Relaxed point defects in Mg3Nb2O8 (C2/c)

Each is one defect in a periodic cell, named by the atoms that it adds and removes. Nearby atoms may have rearranged, and its site needn't be the most stable one. Unless it was free, the lattice is the bulk crystal's, which may come from another functional.

One interstitial Mg atom (Mg25Nb16O64, charge +1, atomic moments summing to 0.9 μB), loosely relaxed in r2SCAN:
105
Lattice="-9.7646 -2.9644 4.4374 -9.1045 2.9644 -5.7916 0.6601 -5.9287 -10.2291" pbc="T T T"
O -12.241 -3.805 -13.136
O -7.638 -3.611 -13.001
Mg -13.758 -5.106 -12.556
Nb -10.834 -4.87 -12.33
Mg -8.711 -2.022 -12.183
Nb -6.693 -4.854 -12.079
Mg -3.988 -5.193 -11.814
O -9.846 -3.651 -11.396
O -5.251 -3.791 -11.215
O -17.089 -5.237 -11.035
O -12.275 -5.324 -10.889
O -12.399 -2.096 -10.554
O -7.539 -5.258 -10.375
O -7.714 -2.265 -10.4
Nb -16.075 -3.98 -10.153
O -2.924 -5.065 -10.044
Mg -13.154 -3.788 -9.905
Nb -10.985 -1.008 -9.675
Mg -8.869 -3.845 -9.596
Nb -6.687 -1.039 -9.504
O -14.68 -5.086 -9.327
Mg -4.518 -3.793 -9.349
Nb -1.602 -3.904 -8.966
O -14.791 -2.35 -8.974
O -10.252 -5.248 -8.853
O -9.986 -2.27 -8.795
O -5.292 -2.121 -8.656
O -17.07 -3.63 -8.497
O -12.454 -6.714 -8.269
O -5.352 -5.299 -8.326
O -0.614 -5.225 -8.192
O -12.575 -3.849 -8
O -7.598 -6.577 -7.822
O -7.846 -3.664 -7.83
O -7.636 -0.672 -7.819
O -3.092 -3.625 -7.712
Mg -14.122 -5.114 -7.423
Mg -13.369 -2.158 -7.346
Nb -11.154 0.763 -7.211
Mg -8.753 -7.996 -7.055
Nb -11.181 -4.904 -7.15
Mg -8.958 -2.09 -7.03
Nb -6.819 -4.89 -6.938
Mg -4.66 -2.13 -6.763
Mg -3.931 -5.114 -6.637
O -14.971 -3.589 -6.426
O -10.393 -6.67 -6.317
O -10.139 -3.699 -6.261
O -10.289 -0.717 -6.2
O -5.441 -3.804 -6.089
O -17.243 -2.3 -5.929
O -12.649 -5.31 -5.78
O -12.66 0.581 -5.804
O -5.499 -6.547 -5.745
O -5.516 -0.605 -5.747
O -0.942 -3.606 -5.642
O -12.72 -2.133 -5.464
O -7.794 -5.274 -5.268
O -7.813 0.665 -5.29
O -7.983 -2.272 -5.242
O -3.212 -2.336 -5.136
Mg -14.237 -0.823 -4.882
Mg -13.546 -3.782 -4.781
Nb -11.342 -1.076 -4.564
Mg -9.224 2.072 -4.596
Mg -9.134 -3.869 -4.481
Nb -6.979 -0.996 -4.378
Mg -4.828 -3.788 -4.196
Mg -4.01 -0.846 -4.086
O -15.099 -2.357 -3.87
O -10.546 0.687 -3.762
O -10.526 -5.251 -3.718
O -10.321 -2.309 -3.687
O -5.581 -2.076 -3.521
O -17.555 -0.691 -3.426
O -1.122 -2.188 -3.171
O -12.803 -0.625 -3.216
O -5.826 0.667 -3.206
O -12.884 -3.836 -2.901
O -8.174 -3.664 -2.696
O -8.018 -0.644 -2.713
O -3.408 -3.551 -2.547
Nb -16.577 -1.956 -2.513
Mg -13.682 -2.155 -2.234
O -3.443 -0.754 -2.17
Nb -11.484 -4.868 -1.987
Mg -9.298 -2.072 -1.941
Nb -7.162 -4.909 -1.805
O -15.198 -0.851 -1.66
Mg -4.956 -2.148 -1.632
Mg -2.242 0.688 -1.415
O -10.66 -0.646 -1.217
O -10.499 -3.593 -1.132
O -5.775 -3.817 -0.975
O -5.872 -0.615 -0.658
O -1.058 -0.693 -0.625
O -13.058 -2.105 -0.34
O -8.352 -2.242 -0.139
Mg -14.62 -0.857 0.238
Nb -11.658 -0.957 0.397
Mg -9.488 -3.837 0.623
Nb -7.298 -1.012 0.723
Mg -4.354 -0.822 0.974
O -10.683 -2.162 1.465
O -5.92 -2.102 1.567

One interstitial Nb atom (Mg24Nb17O64, charge +5), loosely relaxed in r2SCAN:
105
Lattice="-9.7646 -2.9644 4.4374 -9.1045 2.9644 -5.7916 0.6601 -5.9287 -10.2291" pbc="T T T"
O -7.542 -3.601 -13.185
O -12.235 -3.819 -13.139
Mg -13.742 -5.144 -12.579
Nb -6.464 -4.816 -12.292
Mg -8.725 -2.047 -12.317
Nb -10.908 -4.935 -12.205
Mg -3.597 -5.078 -11.766
O -9.841 -3.605 -11.495
O -5.118 -3.781 -11.293
O -12.393 -5.304 -10.903
O -12.443 -2.128 -10.61
O -7.314 -5.059 -10.476
O -7.603 -2.322 -10.476
Nb -16.156 -3.986 -10.188
O -2.528 -5.092 -10.056
Mg -13.272 -3.774 -9.948
Nb -10.976 -1.14 -9.833
Mg -8.867 -3.863 -9.727
Nb -6.742 -0.953 -9.573
Mg -5.963 -3.762 -9.502
O -14.794 -5.088 -9.37
O -10.168 -5.228 -8.914
O -10.02 -2.378 -8.864
O -5.333 -2.092 -8.743
O -17.128 -3.62 -8.573
O -0.581 -4.893 -8.473
O -12.392 -6.517 -8.33
O -5.355 -5.254 -8.35
O -12.442 -0.708 -8.326
O -12.663 -3.773 -8.068
O -7.614 -6.332 -8
O -7.708 -3.615 -8.001
O -7.622 -0.771 -7.85
O -3.171 -3.548 -7.478
Mg -14.16 -5.041 -7.436
Nb -11.145 -4.696 -7.35
Mg -13.427 -2.149 -7.297
Nb -11.319 0.699 -7.281
Mg -8.98 -2.069 -7.087
Nb -6.906 -4.847 -6.867
Mg -4.724 -2.18 -6.85
Mg -4.047 -5.167 -6.713
O -15.003 -3.514 -6.482
O -10.433 -6.262 -6.289
O -10.157 -3.576 -6.307
O -10.383 -0.773 -6.217
O -5.473 -3.82 -6.072
O -10.154 1.856 -6.142
O -17.312 -2.304 -6.022
Nb -10.184 -8.103 -5.908
O -5.635 -6.572 -5.811
O -12.659 -5.125 -5.79
O -12.732 0.552 -5.81
O -0.917 -3.613 -5.662
O -5.511 -0.72 -5.732
O -8.189 -8.084 -5.63
O -12.781 -2.127 -5.439
O -7.901 -5.279 -5.257
O -7.975 -2.42 -5.303
O -7.744 0.447 -5.26
O -3.158 -2.336 -5.007
Mg -14.295 -0.785 -4.87
Mg -13.677 -3.697 -4.747
Nb -11.39 -1.117 -4.557
Nb -11.879 -6.347 -4.524
Mg -9.235 -3.852 -4.465
Nb -6.992 -1.199 -4.374
Mg -9.141 1.43 -4.442
Mg -4.815 -3.809 -4.205
Mg -4.099 -0.807 -4.066
O -15.082 -2.407 -3.883
O -10.623 -5.168 -3.647
O -10.371 -2.314 -3.619
O -10.605 0.536 -3.622
O -5.558 -2.147 -3.487
O -17.564 -1.052 -3.457
O -5.792 -5.342 -3.301
O -12.871 -0.619 -3.216
O -5.616 0.647 -3.24
O -1.092 -2.451 -3.074
O -12.907 -3.846 -2.857
O -8.223 -3.595 -2.676
O -7.939 -0.646 -2.698
Nb -16.465 -2.15 -2.46
Mg -13.568 -2.122 -2.164
O -3.389 -0.876 -2.183
Nb -7.191 -4.878 -1.876
Nb -11.53 -4.788 -1.846
Mg -9.347 -2.014 -1.843
Mg -5.043 -2.113 -1.601
O -15.212 -0.9 -1.642
O -5.828 -3.801 -1.008
O -10.545 -3.523 -0.955
O -10.7 -0.651 -1.017
O -5.698 -0.523 -0.647
O -12.958 -2.129 -0.25
O -8.407 -2.151 0.06
Mg -14.466 -0.766 0.214
Nb -7.193 -0.846 0.609
Mg -9.502 -4.026 0.66
Nb -11.556 -1.13 0.677
Mg -4.277 -0.749 0.978
O -6.061 -2.085 1.613
O -10.588 -2.208 1.961
Mg -8.597 -2.193 2.599

One interstitial Nb atom (Mg24Nb17O64, charge +4, atomic moments summing to 0.9 μB), loosely relaxed in r2SCAN:
105
Lattice="-9.7646 -2.9644 4.4374 -9.1045 2.9644 -5.7916 0.6601 -5.9287 -10.2291" pbc="T T T"
O -12.238 -3.823 -13.143
O -7.528 -3.604 -13.14
Mg -13.747 -5.136 -12.578
Nb -6.47 -4.838 -12.265
Mg -8.735 -2.047 -12.306
Nb -10.906 -4.939 -12.214
Mg -3.611 -5.087 -11.778
O -9.837 -3.623 -11.485
O -5.12 -3.792 -11.287
O -12.4 -5.302 -10.91
O -12.438 -2.13 -10.616
O -7.604 -2.326 -10.461
O -7.317 -5.076 -10.449
Nb -16.176 -4.015 -10.19
O -2.601 -5.125 -10.071
Mg -13.29 -3.767 -9.955
Nb -10.994 -1.132 -9.807
Mg -8.865 -3.866 -9.717
Nb -6.729 -0.953 -9.577
Mg -5.939 -3.774 -9.488
O -14.798 -5.091 -9.365
O -10.184 -5.219 -8.916
O -10.016 -2.376 -8.859
O -5.33 -2.093 -8.736
O -17.124 -3.622 -8.564
O -0.578 -4.951 -8.378
O -12.415 -6.514 -8.331
O -5.352 -5.272 -8.34
O -12.449 -0.697 -8.331
O -12.661 -3.762 -8.083
O -7.61 -6.364 -7.983
O -7.705 -3.635 -7.988
O -7.623 -0.764 -7.853
O -3.133 -3.534 -7.494
Mg -14.135 -5.057 -7.433
Nb -11.149 -4.665 -7.337
Mg -13.421 -2.141 -7.306
Nb -11.297 0.749 -7.268
Mg -8.971 -2.065 -7.092
Nb -6.886 -4.866 -6.859
Mg -4.691 -2.187 -6.848
Mg -4.002 -5.138 -6.734
O -14.998 -3.526 -6.484
O -10.369 -6.205 -6.308
O -10.154 -3.545 -6.301
O -10.387 -0.776 -6.241
O -5.46 -3.824 -6.08
O -10.181 1.85 -6.121
O -17.301 -2.307 -6.024
Nb -10.267 -8.055 -5.868
O -5.647 -6.584 -5.804
O -12.647 -5.129 -5.817
O -12.731 0.552 -5.812
O -5.52 -0.716 -5.744
O -8.19 -8.11 -5.578
O -0.918 -3.615 -5.634
O -12.773 -2.133 -5.44
O -7.972 -2.404 -5.307
O -7.752 0.476 -5.259
O -7.889 -5.278 -5.248
O -3.179 -2.343 -5.024
Mg -14.279 -0.794 -4.872
Mg -13.654 -3.72 -4.752
Nb -11.801 -6.371 -4.558
Nb -11.38 -1.106 -4.575
Mg -9.222 -3.841 -4.465
Nb -6.992 -1.181 -4.379
Mg -9.134 1.518 -4.437
Mg -4.807 -3.802 -4.211
Mg -4.098 -0.815 -4.081
O -15.082 -2.405 -3.887
O -10.586 -5.147 -3.63
O -10.356 -2.295 -3.635
O -10.586 0.546 -3.631
O -5.569 -2.144 -3.496
O -17.56 -1.034 -3.468
O -5.773 -5.325 -3.287
O -12.861 -0.616 -3.223
O -5.632 0.641 -3.244
O -1.094 -2.433 -3.075
O -12.903 -3.833 -2.859
O -8.212 -3.592 -2.68
O -7.947 -0.655 -2.698
Nb -16.47 -2.142 -2.469
Mg -13.567 -2.116 -2.172
O -3.411 -0.881 -2.199
Nb -7.18 -4.882 -1.888
Nb -11.53 -4.806 -1.871
Mg -9.354 -2.023 -1.852
Mg -5.025 -2.131 -1.612
O -15.21 -0.899 -1.648
O -5.827 -3.805 -0.998
O -10.545 -3.539 -0.978
O -10.705 -0.656 -1.029
O -5.734 -0.549 -0.664
O -12.973 -2.127 -0.256
O -8.417 -2.167 0.043
Mg -14.481 -0.769 0.213
Mg -9.502 -4.021 0.642
Nb -7.201 -0.884 0.622
Nb -11.58 -1.109 0.669
Mg -4.291 -0.753 0.973
O -6.043 -2.098 1.604
O -10.623 -2.213 1.917
Mg -8.708 -2.194 2.656

O in place of one Mg atom (Mg23Nb16O65, charge +2, atomic moments summing to 1.7 μB), loosely relaxed in r2SCAN:
104
Lattice="-9.7646 -2.9644 4.4374 -9.1045 2.9644 -5.7916 0.6601 -5.9287 -10.2291" pbc="T T T"
O -12.246 -3.813 -13.154
O -7.506 -3.675 -12.952
Mg -13.728 -5.133 -12.599
Nb -10.846 -4.902 -12.306
Nb -6.603 -5.069 -12.178
Mg -8.687 -2.082 -12.168
Mg -3.481 -5.072 -11.831
O -9.822 -3.671 -11.419
O -17.178 -5.238 -11.1
O -5.259 -3.341 -11.081
O -12.29 -5.325 -10.953
O -12.425 -2.112 -10.589
O -7.421 -5.192 -10.398
O -7.718 -2.221 -10.353
O -3.036 -5.027 -9.918
Mg -13.117 -3.802 -9.904
Nb -11.025 -1.022 -9.759
O -14.691 -5.009 -9.699
Mg -8.883 -3.879 -9.634
Nb -6.812 -1.044 -9.284
Mg -4.41 -3.712 -9.22
Nb -1.541 -3.985 -9.095
O -10.184 -5.3 -8.872
O -10.022 -2.271 -8.877
O -5.296 -2.068 -8.598
O -17.075 -3.662 -8.508
O -12.405 -6.556 -8.394
O -5.376 -5.261 -8.306
O -0.572 -5.254 -8.167
O -12.487 -3.714 -8.07
O -7.838 -3.564 -7.898
O -7.641 -6.558 -7.838
O -3.054 -3.563 -7.663
O -7.78 -0.674 -7.712
Mg -13.285 -2.088 -7.397
O -14.905 -5.126 -7.305
Nb -11.34 -4.935 -7.221
Mg -9.035 -7.995 -7.095
Mg -9.158 -2.131 -7.06
Nb -6.86 -4.829 -7.029
Mg -3.886 -5.087 -6.685
Mg -4.61 -2.159 -6.731
O -14.932 -3.98 -6.539
O -10.371 -6.668 -6.306
O -10.199 -3.75 -6.34
O -10.445 -0.715 -6.319
O -5.472 -3.829 -6.087
O -17.122 -2.382 -5.955
O -5.554 -0.646 -5.765
O -12.687 0.609 -5.842
O -5.53 -6.648 -5.729
O -12.557 -5.344 -5.692
O -0.934 -3.647 -5.628
O -12.825 -2.159 -5.472
O -7.84 -5.244 -5.336
O -8.047 -2.339 -5.343
O -7.804 0.651 -5.228
O -3.221 -2.357 -5.137
Mg -14.321 -0.855 -4.896
Mg -13.431 -3.866 -4.748
Mg -9.263 -3.885 -4.563
Nb -11.408 -1.029 -4.638
Nb -7.153 -6.875 -4.46
Nb -7.021 -1.099 -4.506
Mg -9.214 2.054 -4.51
Mg -4.83 -3.785 -4.203
Mg -4.029 -0.85 -4.118
O -15.239 -2.381 -3.909
O -10.379 -2.283 -3.773
O -10.569 0.636 -3.773
O -10.504 -5.297 -3.725
O -5.644 -2.077 -3.538
O -17.595 -0.687 -3.404
O -12.885 -0.624 -3.285
O -5.754 -5.292 -3.207
O -1.087 -2.313 -3.077
O -5.646 0.786 -3.054
O -12.884 -3.807 -2.874
O -8.21 -3.631 -2.788
O -8.038 -0.687 -2.787
O -3.405 -3.547 -2.615
Nb -16.598 -1.89 -2.458
Mg -13.63 -2.133 -2.216
O -3.461 -0.852 -2.235
Nb -11.49 -4.939 -2.068
Mg -9.396 -2.097 -1.973
Nb -7.206 -4.87 -1.912
O -15.182 -0.874 -1.666
Mg -5.001 -2.118 -1.637
Nb -2.077 -1.963 -1.413
O -10.445 -3.713 -1.18
O -10.682 -0.679 -1.238
O -5.786 -3.872 -1.013
O -5.879 -0.512 -0.679
O -1.057 -0.737 -0.515
O -13.043 -2.13 -0.336
O -8.316 -2.247 -0.206
Mg -14.477 -0.808 0.241
Nb -11.589 -1.019 0.479
Mg -9.477 -3.885 0.603
Nb -7.341 -0.995 0.723
Mg -4.389 -0.817 0.968
O -10.611 -2.308 1.348
O -5.944 -2.088 1.522

O in place of one Mg atom (Mg23Nb16O65, charge -2), loosely relaxed in r2SCAN:
104
Lattice="-9.7646 -2.9644 4.4374 -9.1045 2.9644 -5.7916 0.6601 -5.9287 -10.2291" pbc="T T T"
O -12.251 -3.816 -13.146
O -7.704 -3.786 -12.978
Mg -13.802 -5.083 -12.537
Nb -10.854 -4.888 -12.305
Mg -8.654 -2.1 -12.184
Nb -6.468 -4.865 -12.091
O -5.563 -3.09 -11.878
Mg -3.406 -5.064 -11.778
O -9.874 -3.647 -11.377
O -17.155 -5.219 -11.092
O -4.93 -4.06 -10.988
O -12.301 -5.287 -10.94
O -12.436 -2.112 -10.579
O -7.456 -5.229 -10.391
O -7.742 -2.228 -10.372
Nb -16.11 -3.979 -10.203
O -2.909 -5.115 -9.855
Mg -13.206 -3.801 -9.876
Nb -11.038 -1.03 -9.74
O -14.722 -5.039 -9.596
Mg -8.848 -3.867 -9.615
Nb -6.661 -0.999 -9.532
Mg -4.367 -3.736 -9.184
Nb -1.507 -3.975 -9.084
O -10.189 -5.286 -8.87
O -10.005 -2.249 -8.853
O -5.278 -2.092 -8.657
O -17.092 -3.635 -8.505
O -12.395 -6.567 -8.394
O -12.516 -0.624 -8.363
O -5.341 -5.288 -8.327
O -0.547 -5.234 -8.154
O -12.462 -3.699 -8.071
O -7.644 -6.579 -7.855
O -7.855 -3.65 -7.849
O -7.638 -0.649 -7.815
O -3.021 -3.59 -7.649
Mg -13.455 -2.181 -7.367
Nb -11.326 -4.903 -7.203
Mg -8.994 -7.984 -7.082
Mg -9.02 -2.09 -7.079
Nb -6.828 -4.902 -6.965
Mg -4.68 -2.095 -6.759
Mg -3.939 -5.108 -6.672
O -15.028 -3.416 -6.355
O -10.349 -6.654 -6.313
O -10.178 -3.723 -6.327
O -10.39 -0.69 -6.31
O -5.452 -3.773 -6.119
O -17.324 -2.271 -5.953
O -5.552 -6.461 -5.846
O -5.53 -0.598 -5.753
O -12.672 0.619 -5.817
O -12.533 -5.333 -5.686
O -0.96 -3.635 -5.616
O -12.766 -2.108 -5.488
O -7.811 -5.224 -5.301
O -8.043 -2.263 -5.29
O -7.826 0.663 -5.275
O -3.232 -2.321 -5.13
Mg -13.538 -3.813 -4.872
Mg -14.302 -0.824 -4.905
Nb -11.38 -1.032 -4.626
Mg -9.191 -3.879 -4.545
Mg -9.2 2.054 -4.528
Nb -7.03 -1.02 -4.397
Mg -4.858 -3.796 -4.218
Mg -4.11 -0.797 -4.124
O -15.145 -2.311 -3.854
O -10.349 -2.279 -3.758
O -10.592 0.664 -3.789
O -10.498 -5.272 -3.712
O -5.623 -2.109 -3.564
O -17.624 -0.686 -3.411
O -12.835 -0.631 -3.262
O -5.725 -5.3 -3.204
O -5.667 0.612 -3.195
O -1.124 -2.302 -3.071
O -12.907 -3.808 -2.937
O -7.991 -0.662 -2.753
O -8.209 -3.665 -2.74
Nb -16.609 -1.927 -2.51
Mg -13.701 -2.129 -2.235
O -3.461 -0.857 -2.24
Nb -11.532 -4.915 -2.076
Mg -9.342 -2.066 -1.984
Nb -7.212 -4.92 -1.823
Mg -4.995 -2.139 -1.677
O -15.216 -0.85 -1.641
Nb -2.085 -1.975 -1.388
O -10.516 -3.66 -1.191
O -10.688 -0.66 -1.238
O -5.827 -3.776 -1.008
O -5.877 -0.679 -0.646
O -1.061 -0.725 -0.523
O -13.049 -2.098 -0.354
O -8.381 -2.247 -0.186
Mg -14.557 -0.807 0.296
Nb -11.614 -1.005 0.477
Mg -9.529 -3.862 0.601
Nb -7.345 -1.007 0.686
Mg -4.447 -0.826 0.994
O -10.639 -2.286 1.369
O -5.968 -2.108 1.58

O in place of one Mg atom (Mg23Nb16O65, charge -4), loosely relaxed in r2SCAN:
104
Lattice="-9.7646 -2.9644 4.4374 -9.1045 2.9644 -5.7916 0.6601 -5.9287 -10.2291" pbc="T T T"
O -12.291 -3.842 -13.143
O -7.576 -3.707 -13.063
Mg -13.836 -5.11 -12.517
Nb -10.902 -4.94 -12.296
Mg -8.72 -2.126 -12.227
Nb -6.541 -4.788 -11.975
Mg -3.617 -5.058 -11.79
O -9.876 -3.693 -11.403
O -5.112 -3.9 -11.186
O -17.197 -5.23 -11.107
O -12.348 -5.298 -10.92
O -7.413 -2.643 -10.693
O -12.446 -2.164 -10.575
O -7.586 -5.339 -10.364
Nb -16.146 -4.025 -10.183
O -3.006 -5.114 -9.899
Mg -13.262 -3.814 -9.825
Mg -8.946 -3.862 -9.596
Nb -10.914 -1.237 -9.626
Nb -6.926 -1.197 -9.582
O -14.796 -5.102 -9.495
Mg -4.492 -3.75 -9.34
O -8.94 -1.445 -9.299
Nb -1.598 -3.967 -9.103
O -10.223 -5.383 -8.839
O -5.411 -2.144 -8.675
O -10.645 -2.82 -8.63
O -17.165 -3.648 -8.528
O -12.448 -6.632 -8.4
O -5.418 -5.306 -8.329
O -12.498 -0.685 -8.335
O -0.613 -5.266 -8.201
O -12.804 -3.899 -7.915
O -7.692 -6.626 -7.816
O -7.933 -3.693 -7.844
O -3.124 -3.619 -7.694
O -7.473 -0.732 -7.615
Mg -13.468 -2.168 -7.363
Nb -11.364 -4.861 -7.209
Mg -9.06 -8.033 -7.073
Mg -9.062 -2.093 -7.14
Nb -6.873 -4.92 -6.94
Mg -4.792 -2.105 -6.791
Mg -3.953 -5.11 -6.66
O -10.417 -6.659 -6.321
O -15.217 -3.479 -6.341
O -10.433 -0.714 -6.314
O -10.241 -3.743 -6.22
O -5.508 -3.809 -6.094
O -17.411 -2.334 -5.954
O -5.601 -6.514 -5.817
O -12.74 0.589 -5.794
O -12.562 -5.341 -5.655
O -1.08 -3.746 -5.682
O -5.543 -0.614 -5.679
O -12.813 -2.145 -5.471
O -7.856 -5.253 -5.286
O -8.099 -2.254 -5.242
O -7.848 0.658 -5.242
O -3.334 -2.363 -5.131
Mg -13.716 -3.832 -4.883
Mg -14.317 -0.83 -4.886
Nb -11.408 -1.07 -4.634
Mg -9.231 -3.911 -4.487
Mg -9.229 2.038 -4.546
Nb -7.085 -1.005 -4.339
Mg -4.774 -3.782 -4.206
Mg -4.163 -0.84 -4.121
O -15.105 -2.293 -3.811
O -10.606 0.634 -3.768
O -10.558 -5.32 -3.68
O -10.388 -2.286 -3.72
O -5.673 -2.144 -3.531
O -17.667 -0.752 -3.404
O -5.753 -5.314 -3.201
O -12.84 -0.645 -3.24
O -5.766 0.615 -3.155
O -1.235 -2.303 -3.063
O -12.977 -3.869 -2.944
O -8.255 -3.711 -2.678
O -8.016 -0.677 -2.667
Nb -16.602 -1.983 -2.509
Mg -13.716 -2.166 -2.232
O -3.568 -0.866 -2.211
Nb -11.626 -5.007 -2.03
Mg -9.386 -2.119 -1.943
Nb -7.237 -4.991 -1.78
Mg -5.103 -2.132 -1.646
O -15.226 -0.863 -1.606
Nb -2.174 -1.992 -1.411
O -10.594 -3.72 -1.177
O -10.751 -0.702 -1.218
O -5.854 -3.81 -0.982
O -5.942 -0.668 -0.602
O -1.12 -0.766 -0.525
O -13.094 -2.143 -0.346
O -8.427 -2.317 -0.147
Mg -14.61 -0.851 0.298
Nb -11.669 -1.068 0.518
Mg -9.591 -3.943 0.615
Nb -7.415 -1.05 0.724
Mg -4.503 -0.824 0.998
O -10.687 -2.361 1.385
O -6.003 -2.13 1.603

O in place of one Mg atom (Mg23Nb16O65, charge +1, atomic moments summing to 0.9 μB), loosely relaxed in r2SCAN:
104
Lattice="-9.7646 -2.9644 4.4374 -9.1045 2.9644 -5.7916 0.6601 -5.9287 -10.2291" pbc="T T T"
O -12.249 -3.806 -13.159
O -7.529 -3.665 -12.964
Mg -13.777 -5.077 -12.587
Nb -10.872 -4.899 -12.295
Nb -6.602 -5.027 -12.176
Mg -8.683 -2.069 -12.183
Mg -3.54 -5.072 -11.809
O -9.834 -3.672 -11.417
O -17.141 -5.278 -11.127
O -5.244 -3.424 -11.091
O -12.338 -5.3 -10.946
O -12.434 -2.122 -10.586
O -7.438 -5.196 -10.414
O -7.747 -2.242 -10.352
Nb -16.143 -4.012 -10.25
O -3.017 -5.029 -9.911
Mg -13.222 -3.802 -9.886
Nb -11.031 -1.04 -9.762
Mg -8.88 -3.892 -9.619
O -14.75 -5.068 -9.514
Nb -6.811 -1.057 -9.325
Mg -4.428 -3.736 -9.223
Nb -1.539 -3.975 -9.098
O -10.193 -5.305 -8.877
O -10.02 -2.276 -8.872
O -5.282 -2.062 -8.632
O -17.074 -3.636 -8.528
O -12.402 -6.576 -8.372
O -5.383 -5.265 -8.326
O -0.563 -5.244 -8.174
O -12.468 -3.7 -8.077
O -7.657 -6.578 -7.861
O -7.851 -3.622 -7.865
O -3.06 -3.566 -7.657
O -7.758 -0.689 -7.738
Mg -13.288 -2.085 -7.399
O -14.567 -5.178 -7.22
Nb -11.332 -4.925 -7.219
Mg -9.027 -7.998 -7.092
Mg -9.132 -2.141 -7.063
Nb -6.852 -4.875 -6.958
Mg -3.933 -5.1 -6.682
Mg -4.62 -2.145 -6.747
O -14.969 -4.02 -6.583
O -10.36 -6.664 -6.303
O -10.198 -3.743 -6.333
O -10.438 -0.709 -6.323
O -5.472 -3.788 -6.095
O -17.112 -2.389 -5.969
O -5.567 -6.523 -5.823
O -5.556 -0.635 -5.765
O -12.69 0.613 -5.847
O -12.524 -5.323 -5.668
O -0.936 -3.647 -5.625
O -12.812 -2.152 -5.476
O -7.829 -5.258 -5.296
O -8.05 -2.319 -5.329
O -7.815 0.649 -5.246
O -3.229 -2.349 -5.129
Mg -14.313 -0.848 -4.9
Mg -13.43 -3.848 -4.746
Mg -9.24 -3.906 -4.564
Nb -11.394 -1.021 -4.637
Nb -7.024 -1.083 -4.489
Mg -9.216 2.062 -4.524
Mg -4.824 -3.77 -4.217
Mg -4.053 -0.832 -4.118
O -15.214 -2.375 -3.904
O -10.368 -2.278 -3.773
O -10.575 0.648 -3.766
O -10.509 -5.287 -3.709
O -5.644 -2.079 -3.536
O -17.598 -0.705 -3.423
O -12.876 -0.619 -3.289
O -5.71 -5.294 -3.212
O -1.089 -2.318 -3.088
O -5.665 0.751 -3.093
O -12.89 -3.797 -2.868
O -8.201 -3.621 -2.788
O -8.038 -0.665 -2.778
O -3.398 -3.546 -2.614
Nb -16.593 -1.896 -2.47
Mg -13.642 -2.114 -2.221
O -3.47 -0.844 -2.236
Nb -11.5 -4.936 -2.062
Mg -9.393 -2.082 -1.972
Nb -7.206 -4.892 -1.949
O -15.197 -0.849 -1.671
Mg -5.011 -2.121 -1.634
Nb -2.082 -1.959 -1.429
O -10.446 -3.707 -1.185
O -10.711 -0.677 -1.232
O -5.788 -3.885 -1.016
O -5.863 -0.498 -0.686
O -1.061 -0.737 -0.526
O -13.063 -2.114 -0.339
O -8.319 -2.235 -0.209
Mg -14.505 -0.78 0.257
Nb -11.608 -1.031 0.497
Mg -9.472 -3.884 0.59
Nb -7.342 -0.979 0.722
Mg -4.396 -0.812 0.968
O -10.617 -2.319 1.348
O -5.944 -2.086 1.514
